Relaxed structures: Fd-3m Si(110) on Pmc21 InGaN2(100) [wurtzite (11-20)]

3 cells of Si(110) on 2 of InGaN2(100), with [001] along [001]; the film is strained by +1.5% and +0.3% in the plane and −0.3% along its normal. The learned potential PET-MAD placed the film on the substrate, for up to three pairs of terminations. DFT then relaxed up to 6 Å on each side of the interface, with the rest of the substrate held and the rest of the film rigid, and the same atoms of each slab alone.

The strained slab of Fd-3m Si(110) alone (H6Si72), relaxed in r2SCAN+rVV10:
78
Lattice="5.4497 0 0 0 11.697 0 0 0 35.84" pbc="T T F"
Si 0.256 3.379 6.724
Si 0.256 7.279 6.724
Si 0.255 11.177 6.723
Si 1.365 1.43 7.394
Si 1.365 5.329 7.395
Si 1.365 9.229 7.394
Si 3.173 1.429 8.811
Si 4.489 3.378 8.758
Si 3.172 5.327 8.812
Si 4.489 7.277 8.758
Si 3.173 9.226 8.811
Si 4.489 11.176 8.758
Si 1.726 1.427 10.71
Si 0.377 3.377 10.698
Si 1.725 5.327 10.711
Si 0.377 7.277 10.698
Si 1.727 9.227 10.71
Si 0.376 11.175 10.698
Si 3.114 1.427 12.624
Si 4.463 3.377 12.623
Si 3.114 5.326 12.624
Si 4.463 7.276 12.623
Si 3.114 9.225 12.624
Si 4.463 11.175 12.623
Si 1.738 1.427 14.538
Si 0.389 3.377 14.539
Si 1.738 5.326 14.538
Si 0.389 7.276 14.539
Si 1.738 9.225 14.538
Si 0.389 11.175 14.539
Si 3.114 1.427 16.453
Si 4.463 3.377 16.453
Si 3.114 5.326 16.453
Si 4.463 7.276 16.453
Si 3.114 9.225 16.453
Si 4.463 11.175 16.453
Si 1.738 1.427 18.367
Si 0.389 3.377 18.368
Si 1.738 5.326 18.367
Si 0.389 7.276 18.368
Si 1.738 9.225 18.367
Si 0.389 11.175 18.368
Si 3.114 1.427 20.283
Si 4.463 3.377 20.282
Si 3.114 5.326 20.283
Si 4.463 7.276 20.282
Si 3.114 9.225 20.283
Si 4.463 11.175 20.282
Si 1.738 1.427 22.197
Si 0.389 3.377 22.197
Si 1.738 5.326 22.197
Si 0.389 7.276 22.197
Si 1.738 9.225 22.197
Si 0.389 11.175 22.197
Si 3.115 1.432 24.104
Si 4.46 3.382 24.104
Si 3.115 5.331 24.104
Si 4.46 7.281 24.104
Si 3.115 9.23 24.104
Si 4.46 11.18 24.104
Si 1.734 1.435 26.009
Si 0.393 3.384 26.009
Si 1.734 5.334 26.009
Si 0.393 7.283 26.009
Si 1.734 9.233 26.009
Si 0.393 11.182 26.009
Si 3.127 1.439 27.897
Si 4.448 3.39 27.897
Si 3.127 5.338 27.897
Si 4.448 7.289 27.897
Si 3.127 9.237 27.897
Si 4.448 11.188 27.897
H 2.274 1.44 29.125
H 5.302 3.391 29.123
H 2.274 5.339 29.125
H 5.302 7.29 29.123
H 2.274 9.238 29.125
H 5.302 11.189 29.123

The interface (Ga28H6In28N56Si72), relaxed in r2SCAN+rVV10:
190
Lattice="5.4497 0 0 0 11.697 0 0 0 60.48" pbc="T T F"
N 4.89 1.085 7.416
N 2.165 4.765 7.416
N 4.89 6.934 7.416
N 2.165 10.613 7.416
In 2.839 0.889 7.524
In 0.112 4.96 7.521
In 2.839 6.738 7.524
In 0.112 10.808 7.521
Ga 0.002 1.978 9.034
N 1.946 2.096 9.026
N 4.671 3.754 9.024
Ga 2.727 3.872 9.033
Ga 0.002 7.827 9.034
N 1.946 7.945 9.026
N 4.671 9.603 9.024
Ga 2.727 9.72 9.033
In 2.729 1.014 10.733
N 4.904 1.08 10.732
In 0.004 4.834 10.733
N 2.178 4.769 10.733
In 2.729 6.862 10.733
N 4.904 6.928 10.732
N 2.178 10.617 10.733
In 0.004 10.683 10.733
Ga 0.007 1.987 12.393
N 1.951 2.085 12.393
N 4.676 3.763 12.393
Ga 2.732 3.862 12.393
Ga 0.007 7.835 12.393
N 1.951 7.934 12.393
N 4.676 9.612 12.393
Ga 2.732 9.71 12.393
In 2.726 1.012 14.064
N 4.896 1.078 14.064
In 0.001 4.837 14.064
N 2.172 4.771 14.064
In 2.726 6.86 14.064
N 4.896 6.926 14.064
N 2.172 10.619 14.064
In 0.001 10.685 14.064
Ga 0.007 1.987 15.734
N 1.951 2.085 15.734
N 4.676 3.763 15.734
Ga 2.732 3.862 15.734
Ga 0.007 7.835 15.734
N 1.951 7.934 15.734
N 4.676 9.612 15.734
Ga 2.732 9.71 15.734
In 2.726 1.012 17.405
N 4.896 1.078 17.405
In 0.001 4.837 17.405
N 2.172 4.771 17.405
In 2.726 6.86 17.405
N 4.896 6.926 17.405
N 2.172 10.619 17.405
In 0.001 10.685 17.405
Ga 0.007 1.987 19.075
N 1.951 2.085 19.075
N 4.676 3.763 19.075
Ga 2.732 3.862 19.075
Ga 0.007 7.835 19.075
N 1.951 7.934 19.075
N 4.676 9.612 19.075
Ga 2.732 9.71 19.075
In 2.726 1.012 20.746
N 4.896 1.078 20.746
In 0.001 4.837 20.746
N 2.172 4.771 20.746
In 2.726 6.86 20.746
N 4.896 6.926 20.746
N 2.172 10.619 20.746
In 0.001 10.685 20.746
Ga 0.007 1.987 22.417
N 1.951 2.085 22.417
N 4.676 3.763 22.417
Ga 2.732 3.862 22.417
Ga 0.007 7.835 22.417
N 1.951 7.934 22.417
N 4.676 9.612 22.417
Ga 2.732 9.71 22.417
In 2.726 1.012 24.087
N 4.896 1.078 24.087
In 0.001 4.837 24.087
N 2.172 4.771 24.087
In 2.726 6.86 24.087
N 4.896 6.926 24.087
N 2.172 10.619 24.087
In 0.001 10.685 24.087
Ga 0.023 2.033 25.716
N 1.964 2.118 25.75
Ga 2.742 3.885 25.724
Ga 2.749 9.646 25.656
N 4.689 3.816 25.83
Ga 0.009 7.786 25.775
N 4.683 9.564 25.758
N 1.968 7.873 25.857
N 2.141 10.695 27.202
N 4.929 1.05 27.29
In 2.793 1.047 27.376
N 2.119 4.737 27.386
In 0.003 10.708 27.381
N 4.888 6.937 27.482
In 5.393 4.788 27.636
In 2.695 6.814 27.612
Ga 2.709 9.742 28.669
Ga 2.627 3.761 28.978
Ga 0.035 1.608 29.114
N 4.612 9.776 29.121
N 2.027 1.852 29.21
N 4.682 3.455 29.206
Ga 5.361 7.874 29.165
N 1.872 8.155 29.299
Si 2.933 1.196 30.64
Si 3.996 10.588 30.655
Si 4.27 3.172 30.941
Si 2.77 4.976 31.011
Si 4.211 6.813 31.002
Si 2.622 8.5 30.96
Si 1.458 0.948 32.56
Si 5.417 10.756 32.609
Si 0.188 2.928 32.774
Si 1.258 8.777 32.8
Si 1.412 4.922 32.874
Si 0.02 6.806 32.924
Si 2.733 0.963 34.591
Si 4.138 2.896 34.622
Si 2.743 8.822 34.647
Si 4.121 10.75 34.612
Si 2.808 4.857 34.717
Si 4.047 6.844 34.736
Si 1.383 0.981 36.568
Si 0.034 2.93 36.568
Si 1.383 4.88 36.568
Si 0.034 6.829 36.568
Si 1.383 8.779 36.568
Si 0.034 10.728 36.568
Si 2.758 0.981 38.483
Si 4.108 2.93 38.482
Si 2.758 4.88 38.483
Si 4.108 6.829 38.482
Si 2.758 8.778 38.483
Si 4.108 10.728 38.482
Si 1.383 0.981 40.397
Si 0.034 2.93 40.397
Si 1.383 4.88 40.397
Si 0.034 6.829 40.397
Si 1.383 8.779 40.397
Si 0.034 10.728 40.397
Si 2.758 0.981 42.312
Si 4.108 2.93 42.312
Si 2.758 4.88 42.312
Si 4.108 6.829 42.312
Si 2.758 8.778 42.312
Si 4.108 10.728 42.312
Si 1.383 0.981 44.226
Si 0.034 2.93 44.227
Si 1.383 4.88 44.226
Si 0.034 6.829 44.227
Si 1.383 8.779 44.226
Si 0.034 10.728 44.227
Si 2.758 0.981 46.141
Si 4.108 2.93 46.141
Si 2.758 4.88 46.141
Si 4.108 6.829 46.141
Si 2.758 8.778 46.141
Si 4.108 10.728 46.141
Si 1.38 0.986 48.048
Si 0.035 2.935 48.048
Si 1.38 4.885 48.048
Si 0.035 6.834 48.048
Si 1.38 8.784 48.048
Si 0.035 10.733 48.048
Si 2.762 0.988 49.953
Si 4.103 2.938 49.953
Si 2.762 4.887 49.953
Si 4.103 6.837 49.953
Si 2.762 8.786 49.953
Si 4.103 10.736 49.953
Si 1.367 0.994 51.841
Si 0.047 2.942 51.841
Si 1.367 4.893 51.841
Si 0.047 6.841 51.841
Si 1.367 8.792 51.841
Si 0.047 10.74 51.841
H 2.222 0.995 53.067
H 4.643 2.943 53.069
H 2.222 4.894 53.067
H 4.643 6.842 53.069
H 2.222 8.793 53.067
H 4.643 10.741 53.069
